Relaxed structures: GaAs/In0.25Ga0.75As0.25P0.75 on GaAs(001)

Each layer is strained to the substrate's lattice, and an alloy is one quasirandom cell.

A superlattice of the two layers (As32Ga41In7P16), relaxed in r2SCAN:
96
Lattice="7.9917 0 0 0 7.9917 0 0 0 33.6166" pbc="T T T"
Ga 7.986 4.013 0.744
Ga 7.962 7.981 0.693
Ga 3.998 4.017 0.822
Ga 4.022 7.976 0.762
As 1.98 0.004 2.114
As 1.977 3.998 2.17
As 6.012 4.02 2.186
As 6.01 7.971 2.167
Ga 1.987 6.007 3.549
Ga 1.987 1.989 3.55
Ga 6.003 1.997 3.552
Ga 6.005 5.998 3.593
As 3.994 1.995 4.948
As 0 1.995 4.969
As 0.01 5.998 4.982
As 3.986 5.998 4.96
Ga 0.002 0.003 6.374
Ga 3.993 0.003 6.361
Ga 0.003 3.994 6.373
Ga 3.992 3.994 6.361
As 2 0.001 7.769
As 5.99 0 7.765
As 2 3.994 7.779
As 5.991 3.996 7.775
Ga 1.999 1.991 9.175
Ga 5.992 1.99 9.175
Ga 1.999 6 9.176
Ga 5.992 6.001 9.176
As 0.002 1.983 10.579
As 3.993 1.982 10.579
As 0 6.007 10.584
As 3.995 6.007 10.583
Ga 0.007 0.002 12.019
Ga 3.989 0.002 12.015
Ga 3.997 3.992 11.954
Ga 7.99 3.992 11.959
As 2.002 3.994 13.347
As 5.989 3.981 13.349
As 5.99 0.006 13.419
As 2.001 0.001 13.453
Ga 5.987 2.024 14.808
Ga 2.004 2.051 14.813
Ga 2.004 5.941 14.808
Ga 5.988 5.959 14.764
As 3.998 2.088 16.227
As 7.99 2.091 16.198
As 4.021 5.896 16.19
As 7.968 5.893 16.163
Ga 4.061 4.01 17.728
Ga 7.932 4.009 17.692
In 0.016 7.972 17.68
In 3.977 7.971 17.727
As 1.983 4.085 19.046
P 6.017 3.992 19.13
P 1.976 7.884 19.221
As 6.014 0.02 19.296
Ga 6.046 5.927 20.541
In 1.952 1.993 20.577
Ga 6.045 2.081 20.596
Ga 1.943 5.99 20.579
As 4.017 5.976 21.91
P 7.967 5.974 21.928
As 4.084 2.008 22.033
P 7.902 2.01 22.045
Ga 7.96 4.026 23.296
Ga 7.947 7.955 23.301
Ga 4.02 4.031 23.358
Ga 4.036 7.95 23.363
P 1.983 4.084 24.554
P 1.985 7.893 24.602
P 6.003 4.011 24.659
P 6.005 7.981 24.709
In 1.996 2.028 25.998
Ga 6 2.031 25.999
Ga 1.992 5.948 25.975
Ga 6 5.969 25.986
P 4.011 5.905 27.286
P 7.979 5.904 27.282
P 4.1 2.091 27.404
P 7.891 2.093 27.397
Ga 4.08 4.038 28.749
Ga 7.92 4.038 28.729
In 7.984 7.956 28.745
In 4.005 7.954 28.773
As 1.991 4.091 30.056
P 6.015 4.032 30.179
P 1.985 7.891 30.249
As 6.01 0.001 30.383
In 1.958 2.008 31.595
Ga 6.044 2.105 31.618
Ga 6.044 5.919 31.64
Ga 1.948 5.986 31.599
P 0.007 5.967 32.988
As 3.987 5.965 32.982
As 4.088 2.032 33.058
P 7.903 2.031 33.06
